Relaxed point defects in Ir3Si5 (P21/c)

Each is one defect in a periodic cell, named by the atoms that it adds and removes. Nearby atoms may have rearranged, and its site needn't be the most stable one. Unless it was free, the lattice is the bulk crystal's, which may come from another functional.

One interstitial Al atom (AlIr48Si80, charge +3), relaxed in r2SCAN:
129
Lattice="-5.1598 0 10.3474 -12.8536 0 0.0011 0 -14.2235 0" pbc="T T T"
Ir -1.528 -9.463 0.065
Ir -7.957 -9.446 0.063
Si -4.207 -0.892 0.08
Si -10.7 -0.844 0.081
Al -9.147 -3.472 0.377
Si -0.832 -4.877 0.705
Si -8.479 -7.268 0.782
Si -2.04 -7.277 0.78
Si -7.118 -4.986 0.773
Si -13.02 -12.092 0.939
Si -6.572 -12.079 0.943
Ir -4.241 -12.831 1.145
Ir -4.176 -8.457 1.068
Ir -10.604 -8.438 1.067
Si -1.449 -1.608 1.118
Ir -10.681 -12.822 1.155
Si -7.772 -1.451 1.174
Ir -12.018 -2.378 1.375
Ir -5.59 -2.366 1.37
Si -3.198 -10.658 1.488
Si -9.63 -10.644 1.492
Si -11.615 -6.339 1.689
Si -5.123 -6.341 1.712
Si -12.876 -8.691 1.778
Si -6.446 -8.684 1.777
Si -3.869 -3.998 2.001
Si -12.253 -0.178 2.13
Si -5.783 -0.154 2.142
Ir -1.686 -13.614 2.347
Si -10.468 -4.061 2.299
Ir -8.11 -13.591 2.362
Ir -8.037 -3.576 2.518
Ir -1.579 -3.59 2.522
Ir -7.431 -10.704 2.649
Ir -13.858 -10.713 2.653
Ir -13.741 -6.505 2.804
Ir -7.317 -6.482 2.802
Si -9.603 -7.3 3.052
Si -3.173 -7.311 3.051
Si -11.567 -11.106 3.179
Si -5.139 -11.101 3.184
Si -8.982 -1.521 3.422
Si -2.564 -1.546 3.378
Si -10.272 -13.408 3.469
Si -3.823 -13.406 3.47
Si -12.314 -3.528 3.747
Si -5.802 -3.53 3.688
Ir -9.838 -9.484 3.8
Ir -3.409 -9.491 3.798
Ir -11.19 -5.716 4.026
Ir -4.769 -5.724 4.005
Si -13.98 -8.744 4.052
Si -7.554 -8.733 4.052
Ir -11.258 -1.335 4.102
Ir -4.835 -1.327 4.092
Si -8.82 -5.009 4.247
Si -2.443 -5.017 4.18
Si -13.395 -0.134 4.386
Si -6.957 -0.14 4.394
Si -14.607 -11.981 4.48
Si -8.186 -11.974 4.48
Si -11.216 -8.025 5.094
Si -4.792 -8.024 5.081
Ir -13.916 -2.325 5.107
Ir -7.485 -2.345 5.097
Ir -10.542 -11.892 5.242
Ir -4.108 -11.891 5.243
Si -13.23 -6.268 5.23
Si -6.783 -6.233 5.268
Si -9.826 -2.241 5.882
Si -3.429 -2.223 5.851
Si -11.053 -14.081 5.962
Si -4.627 -14.076 5.96
Si -15.594 -9.255 6.117
Si -9.162 -9.254 6.122
Ir -6.762 -12.9 6.248
Ir -13.187 -12.906 6.256
Ir -13.259 -8.511 6.329
Ir -6.826 -8.512 6.323
Si -10.447 -5.533 6.3
Si -4.056 -5.533 6.275
Ir -14.61 -4.772 6.477
Ir -8.177 -4.755 6.54
Si -12.215 -10.699 6.668
Si -5.785 -10.695 6.665
Si -14.174 -0.805 6.898
Si -7.755 -0.804 6.876
Si -15.46 -12.67 6.958
Si -9.035 -12.671 6.953
Si -12.807 -3.178 7.046
Si -6.489 -3.112 7.174
Si -14.827 -6.944 7.295
Si -8.398 -6.949 7.298
Ir -10.702 -7.732 7.53
Ir -4.262 -7.723 7.529
Ir -10.581 -3.543 7.693
Ir -4.196 -3.534 7.657
Ir -16.439 -10.636 7.823
Ir -10.018 -10.64 7.823
Ir -16.329 -0.635 7.999
Ir -9.904 -0.636 7.989
Si -12.193 -14.066 8.235
Si -5.768 -14.053 8.222
Si -14.147 -10.243 8.351
Si -7.724 -10.247 8.353
Si -14.875 -3.546 8.495
Si -12.846 -7.914 8.646
Si -6.413 -7.934 8.641
Si -11.549 -5.572 8.572
Si -5.136 -5.568 8.568
Si -8.377 -3.594 8.86
Ir -12.421 -11.871 8.977
Ir -5.991 -11.861 8.967
Si -16.568 -12.607 9.223
Si -10.134 -12.62 9.221
Ir -13.787 -1.443 9.237
Ir -7.336 -1.414 9.188
Ir -7.4 -5.795 9.278
Ir -13.839 -5.741 9.29
Si -11.41 -2.145 9.393
Si -5.011 -2.15 9.399
Si -17.192 -9.366 9.645
Si -10.763 -9.367 9.645
Si -15.968 -6.965 9.56
Si -9.526 -6.989 9.554
Si -13.81 -13.314 10.269
Si -7.367 -13.335 10.252
Ir -16.475 -4.762 10.291
Ir -10.03 -4.791 10.285

One interstitial Al atom (AlIr48Si80, charge +1), loosely relaxed in r2SCAN:
129
Lattice="-5.1598 0 10.3474 -12.8536 0 0.0011 0 -14.2235 0" pbc="T T T"
Ir -1.548 -9.424 0.015
Ir -7.999 -9.436 0.065
Si -10.671 -0.891 0.113
Si -4.232 -0.902 0.093
Si -7.256 -4.858 0.712
Si -0.846 -4.86 0.711
Si -8.494 -7.245 0.797
Si -2.105 -7.246 0.766
Ir -4.215 -8.428 0.91
Si -13.042 -12.07 0.966
Si -6.615 -12.074 0.967
Ir -4.261 -12.802 1.109
Ir -10.63 -8.432 1.083
Si -7.897 -1.599 1.135
Si -1.48 -1.617 1.139
Ir -10.699 -12.814 1.168
Ir -12.053 -2.36 1.391
Ir -5.616 -2.351 1.382
Si -9.648 -10.635 1.506
Si -11.644 -6.305 1.709
Si -5.17 -6.331 1.671
Si -12.919 -8.679 1.765
Si -6.438 -8.669 1.764
Si -3.311 -10.501 1.927
Si -10.323 -3.987 2.014
Si -3.897 -4.005 2.007
Si -12.282 -0.164 2.135
Si -5.834 -0.155 2.137
Ir -8.129 -13.589 2.37
Ir -1.725 -13.596 2.355
Ir -8.02 -3.582 2.526
Ir -1.605 -3.596 2.535
Ir -13.865 -10.701 2.683
Ir -7.43 -10.68 2.674
Ir -13.799 -6.531 2.81
Ir -7.332 -6.492 2.81
Si -3.272 -7.48 3.034
Si -9.631 -7.272 3.043
Si -11.574 -11.093 3.19
Si -5.191 -11.052 3.363
Si -2.581 -1.554 3.399
Si -9.003 -1.55 3.4
Si -10.285 -13.409 3.477
Si -3.878 -13.428 3.465
Si -5.82 -3.553 3.68
Si -12.262 -3.519 3.688
Ir -9.848 -9.469 3.801
Si -7.569 -8.683 4.038
Ir -4.78 -5.759 4.007
Ir -11.21 -5.699 4.011
Ir -3.29 -9.572 4.148
Si -13.946 -8.688 4.089
Ir -4.852 -1.354 4.106
Ir -11.281 -1.311 4.105
Si -8.868 -4.974 4.217
Si -2.461 -5.04 4.197
Si -6.977 -0.15 4.396
Si -13.429 -0.123 4.391
Si -8.203 -11.986 4.476
Si -14.679 -11.918 4.536
Si -11.236 -7.981 5.056
Ir -13.921 -2.316 5.113
Ir -7.495 -2.337 5.107
Si -4.744 -8.005 5.163
Si -6.812 -6.214 5.244
Ir -4.187 -11.976 5.302
Ir -10.553 -11.872 5.254
Si -13.244 -6.193 5.255
Si -3.416 -2.273 5.866
Si -9.85 -2.241 5.863
Si -4.658 -14.154 5.991
Si -11.094 -14.071 5.957
Si -9.21 -9.212 6.096
Ir -13.22 -12.878 6.261
Ir -6.792 -12.915 6.266
Si -15.508 -9.168 6.329
Ir -6.836 -8.508 6.32
Si -10.48 -5.478 6.282
Si -4.059 -5.492 6.288
Ir -13.209 -8.461 6.356
Ir -14.639 -4.724 6.529
Ir -8.197 -4.734 6.523
Si -5.729 -10.706 6.606
Si -12.23 -10.68 6.671
Si -9.06 -12.71 6.932
Si -14.221 -0.807 6.888
Si -7.773 -0.826 6.889
Si -15.499 -12.706 6.98
Si -12.903 -3.117 7.164
Si -6.473 -3.124 7.175
Si -14.836 -6.893 7.313
Si -8.416 -6.909 7.281
Ir -10.703 -7.715 7.501
Ir -4.281 -7.708 7.581
Ir -10.61 -3.51 7.685
Ir -4.18 -3.518 7.7
Ir -9.994 -10.651 7.826
Ir -16.468 -10.651 7.871
Si -7.57 -10.151 8.047
Ir -16.354 -0.634 8.028
Ir -9.938 -0.63 7.991
Si -12.26 -14.062 8.208
Si -5.794 -14.055 8.238
Si -14.18 -10.258 8.395
Si -12.881 -7.879 8.645
Si -11.579 -5.532 8.566
Si -5.142 -5.532 8.578
Si -6.422 -7.857 8.65
Si -8.414 -3.566 8.846
Si -14.838 -3.567 8.861
Ir -12.442 -11.856 8.985
Ir -6.031 -11.849 8.986
Si -10.258 -12.764 9.183
Si -16.602 -12.632 9.249
Ir -13.795 -1.391 9.211
Ir -7.365 -1.4 9.206
Ir -13.849 -5.764 9.289
Ir -7.408 -5.744 9.269
Si -11.461 -2.147 9.413
Si -5.023 -2.139 9.419
Si -10.896 -9.222 9.535
Si -9.55 -6.902 9.496
Si -15.98 -6.944 9.591
Si -17.21 -9.344 9.667
Al -8.833 -10.777 9.995
Si -7.347 -13.371 10.286
Si -13.823 -13.331 10.283
Ir -16.501 -4.759 10.295
Ir -10.075 -4.743 10.278

One interstitial Al atom (AlIr48Si80, charge +2, atomic moments summing to 0.7 μB), loosely relaxed in r2SCAN:
129
Lattice="-5.1598 0 10.3474 -12.8536 0 0.0011 0 -14.2235 0" pbc="T T T"
Ir -7.958 -9.459 0.068
Ir -1.531 -9.465 0.063
Si -4.21 -0.894 0.076
Si -10.697 -0.844 0.079
Al -9.177 -3.465 0.372
Si -0.833 -4.879 0.699
Si -8.482 -7.289 0.817
Si -2.047 -7.279 0.773
Si -7.127 -4.989 0.791
Si -13.017 -12.089 0.937
Si -6.572 -12.081 0.943
Ir -4.239 -12.833 1.145
Ir -10.615 -8.453 1.074
Ir -4.18 -8.458 1.067
Si -1.442 -1.603 1.114
Ir -10.677 -12.82 1.152
Si -7.775 -1.456 1.175
Ir -12.012 -2.376 1.373
Ir -5.593 -2.369 1.368
Si -3.199 -10.658 1.489
Si -9.627 -10.648 1.498
Si -11.615 -6.349 1.695
Si -5.137 -6.344 1.711
Si -12.883 -8.691 1.776
Si -6.451 -8.686 1.782
Si -3.868 -3.992 1.992
Si -12.248 -0.173 2.125
Si -5.78 -0.158 2.142
Ir -1.683 -13.603 2.339
Si -10.469 -4.062 2.31
Ir -8.104 -13.591 2.364
Ir -8.04 -3.575 2.522
Ir -1.576 -3.584 2.51
Ir -13.858 -10.71 2.652
Ir -7.429 -10.708 2.657
Ir -13.748 -6.51 2.791
Ir -7.323 -6.493 2.825
Si -3.184 -7.318 3.047
Si -9.611 -7.307 3.061
Si -11.565 -11.104 3.179
Si -5.137 -11.104 3.186
Si -8.978 -1.517 3.422
Si -2.554 -1.535 3.376
Si -10.268 -13.403 3.467
Si -3.819 -13.41 3.468
Si -5.804 -3.534 3.687
Ir -9.836 -9.487 3.814
Ir -3.405 -9.494 3.807
Si -12.314 -3.525 3.754
Ir -11.195 -5.718 4.029
Ir -4.791 -5.736 4.001
Si -13.978 -8.742 4.058
Si -7.553 -8.739 4.061
Si -2.476 -5.033 4.122
Ir -11.25 -1.324 4.094
Ir -4.828 -1.332 4.092
Si -8.823 -5.012 4.252
Si -13.387 -0.11 4.377
Si -6.951 -0.145 4.395
Si -14.611 -11.972 4.481
Si -8.186 -11.977 4.484
Si -11.218 -8.021 5.101
Si -4.792 -8.026 5.087
Ir -13.891 -2.291 5.086
Ir -7.484 -2.348 5.099
Ir -10.541 -11.891 5.245
Ir -4.11 -11.897 5.242
Si -13.254 -6.261 5.213
Si -6.789 -6.237 5.28
Si -3.398 -2.247 5.84
Si -9.83 -2.24 5.88
Si -11.057 -14.079 5.96
Si -4.619 -14.085 5.961
Si -9.162 -9.253 6.129
Si -15.586 -9.228 6.132
Ir -6.759 -12.906 6.249
Ir -13.186 -12.89 6.251
Ir -13.256 -8.498 6.335
Ir -6.825 -8.518 6.332
Si -10.456 -5.538 6.307
Si -4.073 -5.538 6.272
Ir -14.669 -4.749 6.362
Ir -8.182 -4.756 6.546
Si -12.215 -10.689 6.671
Si -5.781 -10.7 6.665
Si -14.162 -0.801 6.897
Si -7.753 -0.809 6.877
Si -15.457 -12.67 6.957
Si -9.034 -12.674 6.953
Si -12.827 -3.181 7.021
Si -6.477 -3.12 7.171
Si -8.4 -6.951 7.303
Si -14.805 -6.883 7.31
Ir -10.7 -7.735 7.535
Ir -4.253 -7.716 7.535
Ir -10.593 -3.544 7.687
Ir -4.18 -3.529 7.66
Ir -16.437 -10.633 7.821
Ir -10.017 -10.643 7.824
Ir -16.321 -0.63 7.999
Ir -9.905 -0.635 7.987
Si -12.198 -14.068 8.228
Si -5.762 -14.056 8.221
Si -14.142 -10.233 8.347
Si -7.72 -10.244 8.347
Si -14.805 -3.593 8.463
Si -6.405 -7.929 8.643
Si -11.568 -5.568 8.579
Si -5.129 -5.559 8.575
Si -12.853 -7.904 8.66
Si -8.383 -3.592 8.854
Ir -12.418 -11.87 8.977
Ir -5.988 -11.862 8.965
Si -16.563 -12.606 9.22
Si -10.135 -12.624 9.221
Ir -7.335 -1.414 9.188
Ir -7.403 -5.794 9.274
Ir -13.784 -1.423 9.25
Ir -13.83 -5.769 9.366
Si -5.002 -2.154 9.395
Si -11.417 -2.144 9.389
Si -17.19 -9.363 9.644
Si -10.77 -9.368 9.644
Si -15.952 -6.968 9.572
Si -9.533 -6.986 9.555
Si -7.366 -13.336 10.248
Si -13.806 -13.314 10.267
Ir -16.488 -4.779 10.311
Ir -10.032 -4.791 10.287

One interstitial Cl atom (ClIr48Si80, charge -1), loosely relaxed in r2SCAN:
129
Lattice="-5.1598 0 10.3474 -12.8536 0 0.0011 0 -14.2235 0" pbc="T T T"
Ir -1.657 -9.406 0.031
Ir -7.698 -9.629 0.071
Si -10.627 -0.936 0.088
Si -4.221 -0.888 0.077
Cl -11.193 -10.051 0.197
Si -7.286 -4.964 0.737
Si -0.842 -4.832 0.717
Si -8.509 -7.462 0.773
Si -2.073 -7.194 0.822
Si -6.591 -12.005 0.871
Si -12.971 -12.124 0.959
Ir -10.632 -12.931 1.147
Ir -4.252 -12.809 1.117
Ir -4.158 -8.402 1.106
Si -7.866 -1.615 1.124
Si -1.456 -1.608 1.122
Ir -10.706 -8.144 1.336
Ir -12.031 -2.372 1.387
Ir -5.587 -2.362 1.387
Si -3.221 -10.628 1.48
Si -9.408 -10.763 1.613
Si -5.176 -6.29 1.735
Si -6.415 -8.657 1.816
Si -12.999 -8.561 1.811
Si -11.658 -6.149 1.788
Si -10.292 -3.962 2.002
Si -3.883 -3.986 2.015
Si -12.24 -0.189 2.126
Si -5.823 -0.16 2.105
Ir -8.092 -13.606 2.347
Ir -1.685 -13.614 2.326
Ir -8 -3.598 2.524
Ir -1.6 -3.569 2.537
Ir -13.861 -10.69 2.618
Ir -7.35 -10.716 2.739
Ir -7.32 -6.508 2.844
Ir -13.814 -6.423 2.88
Si -5.079 -11.139 3.145
Si -3.206 -7.262 3.092
Si -9.604 -7.228 3.137
Si -11.546 -11.058 3.184
Si -3.835 -13.451 3.418
Si -8.972 -1.555 3.393
Si -2.564 -1.55 3.391
Si -10.259 -13.435 3.459
Si -12.255 -3.523 3.702
Si -5.809 -3.535 3.687
Ir -9.812 -9.47 3.845
Ir -3.399 -9.477 3.801
Si -13.985 -8.701 4.053
Si -7.541 -8.714 4.069
Ir -4.764 -5.698 4.057
Ir -11.208 -5.649 4.091
Ir -11.245 -1.351 4.102
Ir -4.834 -1.338 4.09
Si -8.858 -4.965 4.244
Si -2.429 -4.954 4.273
Si -14.592 -12.007 4.427
Si -13.387 -0.175 4.363
Si -6.957 -0.151 4.375
Si -8.186 -11.993 4.497
Si -11.208 -7.988 5.101
Si -4.779 -8.006 5.109
Ir -13.927 -2.356 5.113
Ir -7.477 -2.342 5.104
Ir -10.535 -11.918 5.225
Ir -4.099 -11.942 5.167
Si -13.231 -6.215 5.305
Si -6.797 -6.207 5.271
Si -11.038 -14.108 5.948
Si -4.623 -14.105 5.945
Si -9.829 -2.26 5.881
Si -3.421 -2.254 5.876
Si -15.547 -9.232 6.091
Si -9.165 -9.23 6.13
Ir -13.173 -12.942 6.204
Ir -6.756 -12.917 6.248
Ir -13.241 -8.517 6.323
Ir -6.817 -8.506 6.338
Si -10.478 -5.495 6.336
Si -4.03 -5.502 6.321
Si -5.784 -10.72 6.549
Si -12.22 -10.726 6.639
Ir -14.609 -4.765 6.591
Ir -8.181 -4.734 6.557
Si -15.436 -12.762 6.883
Si -9.037 -12.702 6.946
Si -14.17 -0.841 6.88
Si -7.745 -0.824 6.876
Si -12.889 -3.139 7.187
Si -6.452 -3.128 7.177
Si -14.833 -6.972 7.348
Si -8.429 -6.918 7.282
Ir -10.679 -7.728 7.536
Ir -16.381 -10.741 7.618
Ir -4.289 -7.745 7.587
Ir -10.589 -3.53 7.713
Ir -4.165 -3.528 7.699
Ir -10.003 -10.661 7.795
Ir -16.327 -0.661 7.987
Ir -9.887 -0.655 7.984
Si -12.178 -14.118 8.191
Si -5.758 -14.067 8.216
Si -14.097 -10.252 8.342
Si -7.737 -10.245 8.299
Si -6.531 -7.818 8.631
Si -11.576 -5.573 8.593
Si -5.13 -5.551 8.595
Si -12.815 -8.012 8.689
Ir -12.421 -11.937 8.868
Si -14.798 -3.631 8.875
Si -8.405 -3.559 8.866
Ir -5.974 -11.846 8.963
Si -4.887 -9.561 9.089
Si -16.514 -12.7 9.177
Si -10.154 -12.649 9.194
Ir -13.755 -1.446 9.192
Ir -7.339 -1.401 9.194
Ir -13.825 -5.851 9.295
Ir -7.423 -5.738 9.293
Si -11.422 -2.164 9.426
Si -5.003 -2.148 9.414
Si -10.631 -9.351 9.639
Si -9.553 -6.951 9.577
Si -16 -6.943 9.661
Si -13.773 -13.369 10.221
Si -7.361 -13.33 10.249
Ir -10.074 -4.768 10.297
Ir -16.505 -4.72 10.29

One interstitial Cl atom (ClIr48Si80, charge +1), loosely relaxed in r2SCAN:
129
Lattice="-5.1598 0 10.3474 -12.8536 0 0.0011 0 -14.2235 0" pbc="T T T"
Ir -1.653 -9.391 0.033
Ir -7.945 -9.453 0.108
Si -10.634 -0.938 0.093
Si -4.218 -0.901 0.087
Cl -11.304 -10.12 0.157
Si -7.249 -4.857 0.709
Si -0.814 -4.839 0.714
Si -8.433 -7.233 0.809
Si -2.085 -7.196 0.807
Si -6.572 -12.101 0.946
Si -12.984 -12.148 0.957
Ir -4.233 -12.831 1.135
Ir -4.192 -8.421 1.08
Si -7.872 -1.61 1.132
Si -1.453 -1.619 1.127
Ir -10.632 -12.923 1.158
Ir -10.512 -8.33 1.224
Ir -12.032 -2.394 1.379
Ir -5.596 -2.372 1.38
Si -3.208 -10.637 1.481
Si -9.463 -10.764 1.673
Si -11.592 -6.272 1.748
Si -5.172 -6.292 1.722
Si -6.438 -8.654 1.801
Si -12.944 -8.558 1.778
Si -10.289 -3.985 2.009
Si -3.871 -3.984 2.01
Si -12.236 -0.206 2.132
Si -5.813 -0.183 2.124
Ir -1.672 -13.614 2.339
Ir -8.092 -13.611 2.368
Ir -8.001 -3.59 2.533
Ir -1.582 -3.588 2.54
Ir -13.828 -10.677 2.617
Ir -7.365 -10.705 2.694
Ir -13.763 -6.463 2.844
Ir -7.314 -6.484 2.844
Si -5.08 -11.139 3.133
Si -9.587 -7.275 3.142
Si -3.193 -7.277 3.066
Si -11.561 -11.075 3.23
Si -3.826 -13.468 3.429
Si -8.973 -1.56 3.409
Si -2.551 -1.565 3.403
Si -10.261 -13.444 3.476
Si -12.236 -3.542 3.697
Si -5.805 -3.545 3.691
Ir -3.385 -9.482 3.791
Ir -9.787 -9.496 3.871
Si -13.967 -8.702 4.048
Ir -4.76 -5.716 4.043
Si -7.52 -8.704 4.068
Ir -11.187 -5.706 4.053
Ir -11.248 -1.351 4.112
Ir -4.826 -1.356 4.098
Si -8.849 -4.966 4.245
Si -2.425 -4.976 4.25
Si -14.606 -11.983 4.428
Si -13.382 -0.165 4.376
Si -6.951 -0.161 4.387
Si -8.187 -11.99 4.489
Si -11.203 -8.006 5.11
Si -4.774 -8.011 5.092
Ir -13.903 -2.348 5.115
Ir -7.469 -2.347 5.115
Ir -10.546 -11.915 5.244
Ir -4.115 -11.946 5.159
Si -13.222 -6.212 5.285
Si -6.789 -6.203 5.281
Si -4.632 -14.113 5.944
Si -9.825 -2.259 5.884
Si -3.402 -2.269 5.878
Si -11.049 -14.103 5.966
Si -15.546 -9.236 6.08
Ir -13.177 -12.919 6.224
Ir -6.762 -12.913 6.245
Si -9.153 -9.233 6.16
Ir -13.243 -8.504 6.328
Ir -6.815 -8.501 6.332
Si -10.475 -5.491 6.318
Si -4.031 -5.496 6.31
Si -5.801 -10.721 6.534
Ir -14.606 -4.749 6.567
Ir -8.184 -4.735 6.557
Si -12.214 -10.705 6.658
Si -15.456 -12.774 6.869
Si -14.164 -0.832 6.886
Si -7.757 -0.822 6.882
Si -9.04 -12.689 6.955
Si -12.88 -3.132 7.184
Si -6.45 -3.13 7.184
Si -14.836 -6.945 7.323
Si -8.438 -6.917 7.283
Ir -10.697 -7.73 7.545
Ir -16.39 -10.751 7.602
Ir -4.282 -7.749 7.565
Ir -10.587 -3.522 7.71
Ir -4.158 -3.534 7.71
Ir -10.026 -10.648 7.821
Ir -16.331 -0.659 7.988
Ir -9.901 -0.63 7.998
Si -12.192 -14.051 8.223
Si -5.766 -14.073 8.21
Si -14.128 -10.252 8.323
Si -7.76 -10.26 8.33
Si -6.535 -7.801 8.622
Si -11.568 -5.556 8.582
Si -5.128 -5.555 8.596
Si -12.85 -7.934 8.66
Si -14.81 -3.592 8.87
Si -8.403 -3.556 8.865
Ir -12.408 -11.857 8.984
Ir -5.989 -11.854 8.959
Si -4.938 -9.564 9.018
Si -16.532 -12.712 9.175
Si -10.133 -12.629 9.218
Ir -13.76 -1.413 9.199
Ir -7.341 -1.401 9.199
Ir -13.83 -5.791 9.289
Ir -7.422 -5.735 9.292
Si -11.428 -2.135 9.413
Si -5.009 -2.144 9.409
Si -15.967 -6.99 9.606
Si -9.56 -6.954 9.571
Si -10.769 -9.363 9.651
Si -13.779 -13.348 10.252
Si -7.361 -13.342 10.253
Ir -16.476 -4.783 10.296
Ir -10.062 -4.766 10.292

One interstitial Cl atom (ClIr48Si80, atomic moments summing to 0.8 μB), loosely relaxed in r2SCAN:
129
Lattice="-5.1598 0 10.3474 -12.8536 0 0.0011 0 -14.2235 0" pbc="T T T"
Ir -1.657 -9.399 0.032
Ir -7.821 -9.516 0.092
Si -10.632 -0.937 0.091
Si -4.22 -0.895 0.082
Cl -11.251 -10.091 0.162
Si -7.265 -4.903 0.721
Si -0.825 -4.838 0.716
Si -8.454 -7.321 0.796
Si -2.078 -7.196 0.813
Si -6.586 -12.063 0.911
Si -12.981 -12.137 0.956
Ir -4.243 -12.822 1.126
Ir -4.176 -8.412 1.092
Si -7.87 -1.611 1.128
Si -1.454 -1.616 1.124
Ir -10.634 -12.926 1.154
Ir -10.594 -8.244 1.281
Ir -12.032 -2.386 1.381
Ir -5.592 -2.367 1.382
Si -3.214 -10.634 1.481
Si -9.449 -10.755 1.664
Si -5.172 -6.29 1.727
Si -6.422 -8.654 1.816
Si -12.966 -8.563 1.794
Si -11.62 -6.226 1.766
Si -10.292 -3.978 2.008
Si -3.877 -3.984 2.011
Si -12.238 -0.199 2.128
Si -5.819 -0.173 2.115
Ir -1.679 -13.616 2.331
Ir -8.094 -13.609 2.36
Ir -8.001 -3.593 2.528
Ir -1.591 -3.581 2.537
Ir -13.844 -10.684 2.618
Ir -7.356 -10.711 2.711
Ir -7.316 -6.491 2.843
Ir -13.785 -6.446 2.859
Si -5.079 -11.142 3.137
Si -9.592 -7.254 3.146
Si -3.198 -7.269 3.077
Si -11.554 -11.066 3.209
Si -3.83 -13.461 3.424
Si -8.973 -1.558 3.401
Si -2.557 -1.56 3.397
Si -10.262 -13.44 3.469
Si -12.246 -3.535 3.698
Si -5.807 -3.539 3.688
Ir -3.393 -9.478 3.795
Ir -9.796 -9.484 3.869
Si -13.976 -8.703 4.049
Ir -4.762 -5.707 4.049
Si -7.527 -8.709 4.07
Ir -11.196 -5.681 4.069
Ir -11.248 -1.353 4.106
Ir -4.829 -1.348 4.094
Si -8.853 -4.964 4.244
Si -2.426 -4.966 4.261
Si -14.599 -11.997 4.426
Si -13.385 -0.172 4.369
Si -6.954 -0.157 4.382
Si -8.187 -11.991 4.491
Si -11.206 -7.998 5.108
Si -4.776 -8.007 5.1
Ir -13.914 -2.354 5.114
Ir -7.473 -2.345 5.11
Ir -10.542 -11.916 5.236
Ir -4.106 -11.943 5.162
Si -13.227 -6.214 5.293
Si -6.791 -6.204 5.278
Si -4.628 -14.109 5.943
Si -9.827 -2.259 5.882
Si -3.411 -2.26 5.878
Si -11.044 -14.107 5.957
Si -15.548 -9.233 6.085
Ir -13.174 -12.931 6.213
Ir -6.76 -12.914 6.245
Si -9.157 -9.23 6.154
Ir -13.242 -8.512 6.323
Ir -6.815 -8.502 6.335
Si -10.476 -5.492 6.326
Si -4.03 -5.498 6.315
Si -5.792 -10.721 6.541
Ir -14.607 -4.757 6.578
Ir -8.182 -4.735 6.558
Si -12.218 -10.717 6.652
Si -15.446 -12.769 6.877
Si -14.166 -0.837 6.882
Si -7.752 -0.823 6.878
Si -9.039 -12.694 6.951
Si -12.885 -3.136 7.186
Si -6.451 -3.129 7.181
Si -14.836 -6.958 7.335
Si -8.434 -6.917 7.284
Ir -10.69 -7.728 7.542
Ir -16.384 -10.746 7.608
Ir -4.287 -7.746 7.577
Ir -10.588 -3.526 7.71
Ir -4.161 -3.532 7.705
Ir -10.018 -10.654 7.812
Ir -16.33 -0.661 7.986
Ir -9.895 -0.643 7.99
Si -12.186 -14.083 8.208
Si -5.762 -14.071 8.211
Si -7.751 -10.254 8.318
Si -14.107 -10.244 8.324
Si -6.534 -7.808 8.627
Si -11.572 -5.564 8.585
Si -5.129 -5.555 8.596
Si -12.838 -7.965 8.67
Ir -12.415 -11.9 8.931
Si -14.807 -3.608 8.872
Si -8.404 -3.557 8.865
Ir -5.983 -11.851 8.959
Si -4.918 -9.562 9.049
Si -16.523 -12.706 9.175
Si -10.144 -12.64 9.207
Ir -13.759 -1.429 9.196
Ir -7.34 -1.402 9.196
Ir -13.827 -5.814 9.291
Ir -7.422 -5.736 9.293
Si -11.425 -2.148 9.418
Si -5.006 -2.145 9.41
Si -10.708 -9.358 9.648
Si -15.979 -6.97 9.632
Si -9.557 -6.953 9.575
Si -13.782 -13.356 10.235
Si -7.362 -13.337 10.25
Ir -16.489 -4.757 10.295
Ir -10.068 -4.767 10.293
